Relaxed surfaces of SbFeO3 (R-3)

Miller indices refer to the conventional cell with roughly a = 5.2 Å, c = 18.9 Å. A slab's termination, or an adsorbate's site, needn't be the most stable one. Unless it was free, the lattice is the bulk crystal's, which may come from another functional.

A (0001) slab (8 Fe, 24 O and 8 Sb atoms), relaxed in r2SCAN+U:
40
Lattice="5.0821 0 0 0.0001 8.8212 0 0 0 25.5285" pbc="T T F"
Sb 2.54 4.407 7.14
Sb 5.081 8.818 7.14
O 4.219 1.495 8.089
O 1.676 2.91 8.088
O 4.268 4.406 8.092
O 1.678 5.906 8.089
O 4.217 7.32 8.088
O 1.727 8.817 8.092
Fe 2.539 1.468 9.198
Fe 5.08 2.936 9.202
Fe 5.08 5.879 9.198
Fe 2.539 7.347 9.202
O 0.862 1.494 10.312
O 3.401 2.909 10.312
O 0.811 4.408 10.309
O 3.403 5.905 10.312
O 0.86 7.32 10.312
O 3.352 8.819 10.309
Sb 2.538 4.407 11.26
Sb 5.079 8.818 11.26
Sb 5.081 2.936 14.268
Sb 2.54 7.347 14.268
O 1.677 0.024 15.217
O 4.216 1.438 15.216
O 1.726 2.935 15.22
O 4.218 4.434 15.217
O 1.675 5.849 15.216
O 4.267 7.346 15.22
Fe 2.539 1.465 16.33
Fe 2.539 4.407 16.326
Fe 5.08 5.875 16.33
Fe 5.08 8.818 16.326
O 3.402 0.023 17.44
O 0.859 1.438 17.44
O 3.351 2.937 17.437
O 0.861 4.434 17.44
O 3.4 5.848 17.44
O 0.81 7.348 17.437
Sb 5.079 2.936 18.389
Sb 2.538 7.347 18.389
